Relaxed structures: C2/c LiTa3O8(110) on Pca21 ZrO2(100)

2 cells of LiTa3O8(110) on 3 of ZrO2(100), with [001] along [001]; the film is strained by +2.5% and +1.0% in the plane and −1.0% along its normal. The learned potential PET-MAD placed the film on the substrate, for up to three pairs of terminations. DFT then relaxed up to 6 Å on each side of the interface, with the rest of the substrate held and the rest of the film rigid, and the same atoms of each slab alone.

The interface (12 Li, 180 O, 36 Ta and 42 Zr atoms), relaxed in r2SCAN+rVV10:
270
Lattice="0 5.0854 0 -15.1924 0 0 0 0 56" pbc="T T F"
O -15.166 3.837 7.593
O -10.102 3.837 7.593
O -5.038 3.837 7.593
O -12.683 1.144 7.776
O -7.619 1.144 7.776
O -2.555 1.144 7.776
Zr -13.976 2.555 8.543
Zr -8.912 2.555 8.543
Zr -3.848 2.555 8.543
Zr -11.362 5.036 8.699
Zr -6.298 5.036 8.699
Zr -1.234 5.036 8.699
O -12.453 3.485 9.398
O -7.389 3.485 9.398
O -2.325 3.485 9.398
O -15.096 1.267 9.655
O -10.031 1.267 9.655
O -4.967 1.267 9.655
O -15.081 3.8 10.192
O -10.017 3.8 10.192
O -4.953 3.8 10.192
O -12.427 0.863 10.521
O -7.363 0.863 10.521
O -2.299 0.863 10.521
Zr -11.341 2.543 11.14
Zr -6.277 2.543 11.14
Zr -1.213 2.543 11.14
Zr -14.003 5.065 11.427
Zr -8.939 5.065 11.427
Zr -3.875 5.065 11.427
O -12.987 3.311 12.023
O -7.923 3.311 12.023
O -2.859 3.311 12.023
O -10.306 1.264 12.441
O -5.242 1.264 12.441
O -0.178 1.264 12.441
O -10.313 3.803 12.763
O -5.248 3.803 12.763
O -0.184 3.803 12.763
O -13.018 0.709 13.234
O -7.954 0.709 13.234
O -2.889 0.709 13.234
Zr -14.013 2.551 13.77
Zr -8.949 2.551 13.77
Zr -3.885 2.551 13.77
Zr -11.308 0.008 14.094
Zr -6.244 0.008 14.094
Zr -1.179 0.008 14.094
O -12.303 3.252 14.63
O -7.239 3.252 14.63
O -2.175 3.252 14.63
O -14.998 1.272 15.158
O -9.934 1.272 15.158
O -4.869 1.272 15.158
O -14.998 3.814 15.342
O -9.934 3.814 15.342
O -4.869 3.814 15.342
O -12.303 0.709 15.87
O -7.239 0.709 15.87
O -2.175 0.709 15.87
Zr -11.308 2.551 16.406
Zr -6.244 2.551 16.406
Zr -1.179 2.551 16.406
Zr -14.013 0.008 16.73
Zr -8.949 0.008 16.73
Zr -3.885 0.008 16.73
O -13.018 3.252 17.266
O -7.954 3.252 17.266
O -2.889 3.252 17.266
O -10.323 1.272 17.794
O -5.259 1.272 17.794
O -0.195 1.272 17.794
O -10.323 3.814 17.978
O -5.259 3.814 17.978
O -0.195 3.814 17.978
O -13.018 0.709 18.506
O -7.954 0.709 18.506
O -2.889 0.709 18.506
Zr -14.013 2.551 19.042
Zr -8.949 2.551 19.042
Zr -3.885 2.551 19.042
Zr -11.308 0.008 19.366
Zr -6.244 0.008 19.366
Zr -1.179 0.008 19.366
O -12.303 3.252 19.902
O -7.239 3.252 19.902
O -2.175 3.252 19.902
O -15.02 1.274 20.369
O -9.94 1.266 20.39
O -4.902 1.291 20.389
O -4.854 3.828 20.645
O -15.017 3.797 20.71
O -9.957 3.82 20.676
O -7.253 0.742 21.115
O -2.23 0.814 21.071
O -12.3 0.679 21.175
Zr -11.3 2.507 21.711
Zr -1.148 2.461 21.706
Zr -6.269 2.584 21.677
Zr -8.918 0.018 21.992
Zr -3.932 0.123 21.967
Zr -13.862 4.874 22.069
O -7.961 3.314 22.484
O -12.946 3.129 22.64
O -2.654 3.623 22.704
O -0.064 1.051 22.922
O -10.273 1.252 22.983
O -5.185 1.42 22.978
O -5.257 3.967 23.267
O -0.093 3.571 23.492
O -10.307 3.845 23.503
O -2.802 1.06 23.6
O -7.779 0.868 23.715
O -12.916 0.606 23.969
Zr -8.875 2.482 24.281
Zr -3.897 2.708 24.299
Zr -1.426 4.904 24.341
Zr -14.196 2.074 24.542
Zr -6.259 0.018 24.765
Zr -11.193 5.076 24.837
O -7.695 3.709 25.209
O -0.631 1.26 25.44
O -12.697 3.32 25.385
O -4.792 1.343 25.516
O -2.4 3.585 25.475
O -10.017 1.433 25.574
O -5.06 3.723 25.837
O -13.635 1.262 26.747
O -6.686 0.949 26.819
Li -1.558 2.309 26.827
O -10.811 4.162 26.777
Ta -5.386 2.418 27.168
Ta -12.698 2.889 27.242
O -14.594 3.716 27.275
Li -9.436 2.455 27.4
O -3.659 1.681 27.706
O -7.108 3.43 27.687
O -11.287 1.724 27.833
O -1.217 0.584 28.168
O -4.76 4.243 28.321
Ta -14.556 0.146 28.41
O -8.818 0.635 28.385
Ta -10.691 0.029 28.527
Ta -7.049 5.074 28.524
Ta -3.123 0.067 28.627
O -12.556 4.407 28.564
O -5.996 1.675 29.228
O -13.713 1.834 29.221
O -9.947 3.461 29.32
O -2.316 3.485 29.294
O -14.66 4.293 30.088
O -10.853 0.915 30.307
O -3.27 0.915 30.285
O -6.996 4.272 30.273
Ta -9.87 2.601 31.033
Ta -6.214 2.628 30.975
Ta -2.271 2.645 31.017
Ta -13.819 2.671 30.966
O -8.138 1.9 31.064
O -0.572 1.913 31.083
O -4.464 3.501 31.149
O -12.088 3.5 31.163
O -13.18 1.004 31.872
O -5.584 1.004 31.872
O -9.712 4.241 31.962
O -2.116 4.241 31.962
Ta -11.503 0.117 32.193
Li -7.85 0.09 32.219
Ta -3.907 0.117 32.193
Li -0.254 0.09 32.219
O -10.582 1.721 32.666
O -2.986 1.721 32.666
O -14.35 3.364 32.799
O -6.754 3.364 32.799
O -11.748 4.491 33.916
O -4.152 4.491 33.916
O -7.922 1.051 34.051
O -0.326 1.051 34.051
Ta -14.596 2.656 34.524
Li -10.659 2.683 34.496
Ta -7 2.656 34.524
Li -3.063 2.683 34.496
O -12.921 1.765 34.842
O -5.325 1.765 34.842
O -8.791 3.617 34.753
O -1.195 3.617 34.753
O -10.345 0.872 35.617
O -2.748 0.872 35.617
O -14.03 4.352 35.56
O -6.434 4.352 35.56
Ta -12.288 0.108 35.708
Ta -4.692 0.108 35.708
Ta -8.634 0.155 35.706
Ta -1.038 0.155 35.706
O -7.624 1.83 36.458
O -0.027 1.83 36.458
O -11.477 3.581 36.492
O -3.881 3.581 36.492
O -8.545 4.354 37.417
O -0.949 4.354 37.417
O -12.405 1.016 37.454
O -4.808 1.016 37.454
Ta -11.395 2.694 38.204
Ta -7.738 2.741 38.203
Ta -3.799 2.694 38.204
Ta -0.142 2.741 38.203
O -9.683 1.982 38.294
O -2.087 1.982 38.294
O -13.59 3.578 38.352
O -5.994 3.578 38.352
O -14.703 1.08 39.068
O -7.107 1.08 39.068
O -11.235 4.318 39.158
O -3.639 4.318 39.158
Ta -13.026 0.194 39.389
Li -9.374 0.167 39.415
Ta -5.43 0.194 39.389
Li -1.778 0.167 39.415
O -12.106 1.797 39.861
O -4.51 1.797 39.861
O -8.278 3.44 39.995
O -0.681 3.44 39.995
O -13.272 4.567 41.111
O -5.676 4.567 41.111
O -9.446 1.128 41.246
O -1.85 1.128 41.246
Ta -8.523 2.732 41.72
Ta -0.927 2.732 41.72
Li -12.182 2.76 41.692
Li -4.586 2.76 41.692
O -10.314 3.693 41.949
O -2.718 3.693 41.949
O -14.444 1.842 42.038
O -6.848 1.842 42.038
O -11.839 0.931 42.83
O -4.243 0.931 42.83
O -7.996 4.425 42.796
O -0.399 4.425 42.796
Ta -10.145 0.194 42.893
Ta -2.549 0.194 42.893
Ta -13.805 0.204 42.981
Ta -6.209 0.204 42.981
O -9.122 1.901 43.64
O -1.525 1.901 43.64
O -13.063 3.705 43.788
O -5.467 3.705 43.788
O -13.929 1.209 44.6
O -6.332 1.209 44.6
O -10.134 4.507 44.689
O -2.538 4.507 44.689
Ta -9.269 2.754 45.284
Ta -1.673 2.754 45.284
Ta -13.03 2.836 45.568
Ta -5.434 2.836 45.568
O -11.195 2.299 45.702
O -3.599 2.299 45.702
O -7.683 3.727 45.682
O -0.086 3.727 45.682
Li -11.181 0.362 46.141
Li -3.585 0.362 46.141
O -8.789 1.313 46.38
O -1.192 1.313 46.38
O -12.879 4.49 46.456
O -5.283 4.49 46.456
Ta -14.701 0.284 46.849
Ta -7.105 0.284 46.849
O -13.683 1.909 47.085
O -6.087 1.909 47.085
O -15.107 4.804 48.418
O -7.511 4.804 48.418

The strained slab of C2/c LiTa3O8(110) alone (12 Li, 96 O and 36 Ta atoms), relaxed in r2SCAN+rVV10:
144
Lattice="0 5.0854 0 -15.1924 0 0 0 0 36" pbc="T T F"
O -12.526 3.154 6.546
O -4.93 3.154 6.546
O -13.914 0.942 7.875
O -6.317 0.942 7.876
Ta -12.921 2.581 8.111
Ta -5.324 2.581 8.111
O -14.745 3.461 8.517
O -7.149 3.461 8.517
O -11.229 1.576 8.586
O -3.633 1.576 8.586
Li -8.864 2.51 8.788
Li -1.268 2.51 8.788
O -8.818 0.582 9.256
O -1.222 0.582 9.256
O -12.336 4.228 9.28
O -4.74 4.228 9.28
Ta -14.586 0.032 9.401
Ta -6.99 0.032 9.401
Ta -10.744 0.116 9.658
Ta -3.148 0.116 9.658
O -9.884 3.454 10.274
O -2.288 3.454 10.274
O -13.69 1.655 10.363
O -6.094 1.655 10.363
O -14.546 4.246 11.172
O -6.95 4.246 11.172
O -10.899 0.955 11.309
O -3.302 0.955 11.309
Ta -13.817 2.658 11.99
Ta -6.22 2.658 11.99
O -8.187 1.934 12.125
O -0.59 1.934 12.125
Ta -9.886 2.67 12.062
Ta -2.29 2.67 12.062
O -12.028 3.517 12.168
O -4.432 3.517 12.168
O -13.172 1.017 12.92
O -5.576 1.017 12.92
O -9.704 4.255 13.009
O -2.108 4.255 13.009
Ta -11.495 0.131 13.24
Ta -3.899 0.131 13.24
Li -7.843 0.104 13.266
Li -0.246 0.104 13.266
O -10.575 1.734 13.713
O -2.978 1.734 13.713
O -14.342 3.377 13.846
O -6.746 3.377 13.846
O -11.741 4.505 14.963
O -4.144 4.505 14.963
O -7.915 1.065 15.098
O -0.318 1.065 15.098
Li -10.651 2.697 15.543
Li -3.055 2.697 15.543
Ta -14.588 2.669 15.571
Ta -6.992 2.669 15.571
O -8.783 3.63 15.8
O -1.187 3.63 15.8
O -12.913 1.779 15.889
O -5.317 1.779 15.889
O -14.022 4.366 16.607
O -6.426 4.366 16.607
O -10.337 0.885 16.664
O -2.741 0.885 16.664
Ta -12.28 0.122 16.756
Ta -4.684 0.122 16.756
Ta -8.627 0.169 16.753
Ta -1.03 0.169 16.753
O -7.616 1.843 17.505
O -0.02 1.843 17.505
O -11.469 3.594 17.539
O -3.873 3.594 17.539
O -12.397 1.03 18.501
O -4.801 1.03 18.501
O -8.538 4.367 18.465
O -0.941 4.367 18.465
O -9.675 1.995 19.341
O -2.079 1.995 19.341
Ta -11.387 2.708 19.251
Ta -3.791 2.708 19.251
Ta -7.73 2.754 19.251
Ta -0.134 2.754 19.251
O -13.582 3.592 19.399
O -5.986 3.592 19.399
O -14.696 1.094 20.115
O -7.099 1.094 20.115
O -11.228 4.331 20.205
O -3.631 4.331 20.205
Ta -13.019 0.207 20.436
Ta -5.422 0.207 20.436
Li -9.366 0.181 20.462
Li -1.77 0.181 20.462
O -12.098 1.811 20.908
O -4.502 1.811 20.908
O -8.27 3.454 21.042
O -0.674 3.454 21.042
O -13.264 4.581 22.158
O -5.668 4.581 22.158
O -9.438 1.142 22.294
O -1.842 1.142 22.294
Li -12.175 2.773 22.739
Li -4.579 2.773 22.739
Ta -8.515 2.746 22.767
Ta -0.919 2.746 22.767
O -10.307 3.707 22.996
O -2.71 3.707 22.996
O -14.437 1.855 23.085
O -6.84 1.855 23.085
O -7.988 4.438 23.843
O -0.392 4.438 23.843
Ta -10.137 0.208 23.94
Ta -2.541 0.208 23.94
O -11.832 0.945 23.877
O -4.236 0.945 23.877
Ta -13.797 0.217 24.028
Ta -6.201 0.217 24.028
O -9.114 1.915 24.687
O -1.518 1.915 24.687
O -13.055 3.719 24.835
O -5.459 3.719 24.835
O -13.921 1.223 25.647
O -6.324 1.223 25.647
O -10.126 4.52 25.736
O -2.53 4.52 25.736
Ta -9.261 2.768 26.331
Ta -1.665 2.768 26.331
Ta -13.022 2.849 26.615
Ta -5.426 2.849 26.615
O -11.188 2.312 26.749
O -3.591 2.312 26.749
O -7.675 3.74 26.73
O -0.079 3.74 26.73
Li -11.174 0.376 27.188
Li -3.578 0.376 27.188
O -8.781 1.327 27.427
O -1.185 1.327 27.427
O -12.871 4.503 27.503
O -5.275 4.503 27.503
Ta -14.693 0.298 27.897
Ta -7.097 0.298 27.897
O -13.675 1.923 28.132
O -6.079 1.923 28.132
O -15.099 4.818 29.465
O -7.503 4.818 29.465

The interface (12 Li, 180 O, 36 Ta and 42 Zr atoms), relaxed in r2SCAN+rVV10:
270
Lattice="0 5.0854 0 -15.1924 0 0 0 0 56" pbc="T T F"
O -15.166 3.837 7.088
O -10.102 3.837 7.088
O -5.038 3.837 7.088
O -12.683 1.144 7.271
O -7.619 1.144 7.271
O -2.555 1.144 7.271
Zr -13.976 2.555 8.038
Zr -8.912 2.555 8.038
Zr -3.848 2.555 8.038
Zr -11.362 5.036 8.194
Zr -6.298 5.036 8.194
Zr -1.234 5.036 8.194
O -12.453 3.485 8.893
O -7.389 3.485 8.893
O -2.325 3.485 8.893
O -15.096 1.267 9.149
O -10.031 1.267 9.149
O -4.967 1.267 9.149
O -15.081 3.8 9.686
O -10.017 3.8 9.686
O -4.953 3.8 9.686
O -12.427 0.863 10.015
O -7.363 0.863 10.015
O -2.299 0.863 10.015
Zr -11.341 2.543 10.634
Zr -6.277 2.543 10.634
Zr -1.213 2.543 10.634
Zr -14.003 5.065 10.922
Zr -8.939 5.065 10.922
Zr -3.875 5.065 10.922
O -12.987 3.311 11.517
O -7.923 3.311 11.517
O -2.859 3.311 11.517
O -10.306 1.264 11.936
O -5.242 1.264 11.936
O -0.178 1.264 11.936
O -10.313 3.803 12.257
O -5.248 3.803 12.257
O -0.184 3.803 12.257
O -13.018 0.709 12.728
O -7.954 0.709 12.728
O -2.889 0.709 12.728
Zr -14.013 2.551 13.264
Zr -8.949 2.551 13.264
Zr -3.885 2.551 13.264
Zr -11.308 0.008 13.589
Zr -6.244 0.008 13.589
Zr -1.179 0.008 13.589
O -12.303 3.252 14.125
O -7.239 3.252 14.125
O -2.175 3.252 14.125
O -14.998 1.272 14.652
O -9.934 1.272 14.652
O -4.869 1.272 14.652
O -14.998 3.814 14.837
O -9.934 3.814 14.837
O -4.869 3.814 14.837
O -12.303 0.709 15.364
O -7.239 0.709 15.364
O -2.175 0.709 15.364
Zr -11.308 2.551 15.9
Zr -6.244 2.551 15.9
Zr -1.179 2.551 15.9
Zr -14.013 0.008 16.225
Zr -8.949 0.008 16.225
Zr -3.885 0.008 16.225
O -13.018 3.252 16.761
O -7.954 3.252 16.761
O -2.889 3.252 16.761
O -10.323 1.272 17.288
O -5.259 1.272 17.288
O -0.195 1.272 17.288
O -10.323 3.814 17.473
O -5.259 3.814 17.473
O -0.195 3.814 17.473
O -13.018 0.709 18
O -7.954 0.709 18
O -2.889 0.709 18
Zr -14.013 2.551 18.536
Zr -8.949 2.551 18.536
Zr -3.885 2.551 18.536
Zr -11.308 0.008 18.861
Zr -6.244 0.008 18.861
Zr -1.179 0.008 18.861
O -12.303 3.252 19.397
O -7.239 3.252 19.397
O -2.175 3.252 19.397
O -15.017 1.275 19.873
O -9.941 1.259 19.871
O -4.872 1.261 19.874
O -9.954 3.806 20.141
O -15.002 3.821 20.171
O -4.881 3.812 20.2
O -7.245 0.724 20.624
O -2.203 0.745 20.647
O -12.344 0.771 20.63
Zr -11.308 2.535 21.179
Zr -6.246 2.505 21.199
Zr -1.183 2.542 21.198
Zr -14.01 0.03 21.494
Zr -8.895 5.017 21.478
Zr -3.858 5.08 21.521
O -7.903 3.262 22.022
O -2.814 3.327 22.119
O -12.9 3.409 22.137
O -10.291 1.178 22.404
O -0.152 1.266 22.429
O -5.164 1.268 22.46
O -10.268 3.743 22.853
O -0.113 3.848 22.895
O -5.19 3.844 23.008
O -7.852 0.783 23.271
O -2.799 0.827 23.385
O -12.994 0.896 23.359
Zr -9.038 2.349 23.846
Zr -3.824 2.499 23.918
Zr -13.918 2.633 23.956
Zr -11.369 5.04 24.029
Zr -1.117 0.025 24.137
Zr -6.295 5.058 24.195
O -7.739 3.509 24.701
O -0.202 1.619 24.914
O -12.371 3.519 24.883
O -2.443 3.592 24.919
O -10.203 1.17 25.034
O -5.301 1.598 25.019
O -14.863 4.219 25.767
Li -6.658 2.567 25.97
Li -1.121 2.763 26.097
O -6.048 4.378 26.234
O -7.768 1.464 27.266
O -0.514 1.307 27.417
Ta -14.66 4.82 27.511
Ta -6.827 4.955 27.783
O -13.025 0.772 27.904
O -8.576 3.962 27.852
O -1.106 3.826 28.014
O -5.258 0.928 28.174
O -10.443 1.901 28.602
O -13.878 3.232 28.556
Ta -8.63 2.381 28.812
O -6.313 3.306 28.837
O -2.848 1.84 28.883
Ta -12.322 2.197 29.014
Ta -1.057 2.256 29.046
Ta -4.691 2.35 29.245
O -7.676 0.701 29.747
O -0.059 0.635 29.806
O -11.632 3.912 29.831
O -3.94 4.069 29.848
O -8.578 3.24 30.55
O -12.522 1.416 30.715
O -0.969 3.181 30.73
O -4.918 1.437 30.845
Ta -11.524 4.787 31.494
Ta -7.861 4.827 31.457
Ta -0.225 4.815 31.506
O -9.798 0.435 31.554
O -2.168 0.484 31.615
Ta -3.872 4.83 31.573
O -6.106 3.945 31.672
O -13.675 3.951 31.675
O -14.804 1.367 32.399
O -7.208 1.367 32.399
O -11.336 3.215 32.488
O -3.74 3.215 32.488
Ta -13.127 2.253 32.719
Li -9.474 2.28 32.746
Ta -5.53 2.253 32.719
Li -1.878 2.28 32.746
O -12.206 0.65 33.192
O -4.61 0.65 33.192
O -8.378 4.092 33.326
O -0.782 4.092 33.326
O -13.372 2.965 34.442
O -5.776 2.965 34.442
O -9.546 1.319 34.577
O -1.95 1.319 34.577
Li -12.283 4.773 35.023
Li -4.687 4.773 35.023
Ta -8.624 4.8 35.051
Ta -1.027 4.8 35.051
O -10.415 3.839 35.28
O -2.819 3.839 35.28
O -14.545 0.605 35.369
O -6.949 0.605 35.369
O -11.969 1.498 36.144
O -4.372 1.498 36.144
O -8.058 3.104 36.087
O -0.462 3.104 36.087
Ta -10.258 2.215 36.233
Ta -2.662 2.215 36.233
Ta -13.912 2.262 36.235
Ta -6.316 2.262 36.235
O -9.248 0.541 36.984
O -1.651 0.541 36.984
O -13.101 3.875 37.018
O -5.505 3.875 37.018
O -10.169 3.102 37.944
O -2.573 3.102 37.944
O -14.029 1.354 37.981
O -6.432 1.354 37.981
Ta -9.362 4.715 38.73
Ta -1.766 4.715 38.73
Ta -13.019 4.761 38.73
Ta -5.423 4.761 38.73
O -11.307 0.389 38.821
O -3.71 0.389 38.821
O -7.618 3.877 38.878
O -0.022 3.877 38.878
O -8.731 1.29 39.595
O -1.135 1.29 39.595
O -12.859 3.138 39.684
O -5.263 3.138 39.684
Ta -14.65 2.177 39.915
Li -10.998 2.204 39.942
Ta -7.054 2.177 39.915
Li -3.402 2.204 39.942
O -13.73 0.573 40.388
O -6.134 0.573 40.388
O -9.902 4.016 40.521
O -2.305 4.016 40.521
O -14.896 2.888 41.638
O -7.3 2.888 41.638
O -11.07 1.242 41.773
O -3.474 1.242 41.773
Li -13.806 4.696 42.219
Ta -10.147 4.723 42.247
Li -6.21 4.696 42.219
Ta -2.551 4.723 42.247
O -11.938 3.763 42.476
O -4.342 3.763 42.476
O -8.472 0.528 42.565
O -0.876 0.528 42.565
O -9.585 3.035 43.297
O -1.989 3.035 43.297
O -13.503 1.417 43.36
O -5.907 1.417 43.36
Ta -11.8 2.163 43.419
Ta -4.204 2.163 43.419
Ta -7.847 2.151 43.496
Ta -0.251 2.151 43.496
O -10.755 0.478 44.166
O -3.159 0.478 44.166
O -14.685 3.745 44.343
O -7.089 3.745 44.343
O -11.715 2.979 45.118
O -4.119 2.979 45.118
O -7.988 1.2 45.193
O -0.392 1.2 45.193
Ta -10.966 4.697 45.808
Ta -3.37 4.697 45.808
Ta -14.637 4.652 46.049
Ta -7.041 4.652 46.049
O -9.393 3.696 46.209
O -1.796 3.696 46.209
O -12.834 5.077 46.244
O -5.238 5.077 46.244
O -10.402 1.014 46.961
O -2.806 1.014 46.961
O -14.664 3.115 47.121
O -7.068 3.115 47.121
Ta -8.801 2.079 47.328
Ta -1.205 2.079 47.328
O -7.744 0.49 47.669
O -0.148 0.49 47.669
Li -7.81 4.139 48.835
Li -0.214 4.139 48.835
O -9.056 2.763 48.94
O -1.46 2.763 48.94

The strained slab of C2/c LiTa3O8(110) alone (12 Li, 96 O and 36 Ta atoms), relaxed in r2SCAN+rVV10:
144
Lattice="0 5.0854 0 -15.1924 0 0 0 0 36" pbc="T T F"
Li -7.891 2.827 6.627
Li -0.297 2.829 6.628
O -14.214 4.195 6.556
O -6.618 4.196 6.556
O -7.926 1.382 7.808
O -0.33 1.381 7.807
Ta -14.474 4.88 8.168
Ta -6.877 4.88 8.169
O -8.617 3.844 8.373
O -1.022 3.844 8.371
O -12.867 0.847 8.53
O -5.271 0.847 8.529
O -10.425 1.865 9.253
O -2.827 1.865 9.253
O -13.887 3.25 9.281
O -6.288 3.251 9.28
Ta -8.623 2.304 9.438
Ta -1.026 2.305 9.437
Ta -12.295 2.258 9.665
Ta -4.697 2.258 9.665
O -7.68 0.662 10.29
O -0.084 0.662 10.29
O -11.561 3.975 10.364
O -3.963 3.974 10.364
O -8.57 3.21 11.14
O -0.974 3.211 11.14
O -12.513 1.407 11.31
O -4.916 1.407 11.31
Ta -7.836 4.809 11.998
Ta -0.24 4.81 11.998
O -9.775 0.451 12.117
O -2.179 0.451 12.117
Ta -11.486 4.793 12.061
Ta -3.889 4.793 12.061
O -13.684 3.936 12.196
O -6.088 3.935 12.195
O -14.798 1.35 12.919
O -7.202 1.35 12.919
O -11.33 3.199 13.008
O -3.734 3.199 13.008
Ta -13.121 2.237 13.239
Ta -5.525 2.237 13.239
Li -9.469 2.264 13.266
Li -1.872 2.264 13.266
O -12.201 0.634 13.712
O -4.604 0.634 13.712
O -8.372 4.076 13.846
O -0.776 4.076 13.846
O -13.367 2.949 14.962
O -5.77 2.949 14.962
O -9.54 1.303 15.097
O -1.944 1.303 15.097
Li -12.277 4.757 15.543
Li -4.681 4.757 15.543
Ta -8.618 4.784 15.571
Ta -1.022 4.784 15.571
O -10.409 3.823 15.8
O -2.813 3.823 15.8
O -14.539 0.589 15.889
O -6.943 0.589 15.889
O -8.052 3.088 16.607
O -0.456 3.088 16.607
O -11.963 1.482 16.663
O -4.367 1.482 16.663
Ta -13.906 2.246 16.755
Ta -10.253 2.199 16.753
Ta -6.31 2.246 16.755
Ta -2.656 2.199 16.753
O -9.242 0.524 17.504
O -1.645 0.524 17.504
O -13.095 3.859 17.538
O -5.499 3.859 17.538
O -14.023 1.338 18.501
O -6.426 1.338 18.501
O -10.164 3.086 18.464
O -2.567 3.086 18.464
O -11.301 0.372 19.341
O -3.705 0.372 19.341
Ta -13.013 4.745 19.25
Ta -9.356 4.699 19.25
Ta -5.417 4.745 19.25
Ta -1.76 4.699 19.25
O -7.612 3.861 19.398
O -0.016 3.861 19.398
O -8.725 1.274 20.115
O -1.129 1.274 20.115
O -12.854 3.122 20.204
O -5.257 3.122 20.204
Ta -14.645 2.16 20.435
Ta -7.048 2.16 20.435
Li -10.992 2.187 20.462
Li -3.396 2.187 20.462
O -13.724 0.557 20.908
O -6.128 0.557 20.908
O -9.896 3.999 21.042
O -2.3 3.999 21.042
O -14.89 2.872 22.158
O -7.294 2.872 22.158
O -11.064 1.226 22.293
O -3.468 1.226 22.293
Li -13.801 4.68 22.739
Li -6.204 4.68 22.739
Ta -10.141 4.707 22.767
Ta -2.545 4.707 22.767
O -11.932 3.746 22.996
O -4.336 3.746 22.996
O -8.466 0.512 23.085
O -0.87 0.512 23.085
O -9.579 3.019 23.817
O -1.983 3.019 23.817
O -13.498 1.401 23.88
O -5.901 1.401 23.88
Ta -11.795 2.147 23.939
Ta -4.199 2.147 23.939
Ta -7.841 2.135 24.017
Ta -0.245 2.135 24.017
O -10.749 0.461 24.686
O -3.153 0.461 24.686
O -14.679 3.729 24.864
O -7.083 3.729 24.864
O -11.709 2.962 25.638
O -4.113 2.962 25.638
O -7.982 1.184 25.713
O -0.386 1.184 25.713
Ta -10.961 4.681 26.328
Ta -3.364 4.681 26.328
Ta -14.631 4.636 26.569
Ta -7.035 4.636 26.569
O -9.387 3.68 26.729
O -1.791 3.68 26.729
O -12.829 5.061 26.764
O -5.232 5.061 26.764
O -10.397 0.997 27.481
O -2.801 0.997 27.481
O -14.658 3.099 27.642
O -7.062 3.099 27.642
Ta -8.795 2.062 27.848
Ta -1.199 2.062 27.848
O -7.738 0.474 28.189
O -0.142 0.474 28.189
Li -7.804 4.123 29.355
Li -0.208 4.123 29.355
O -9.05 2.747 29.46
O -1.454 2.747 29.46
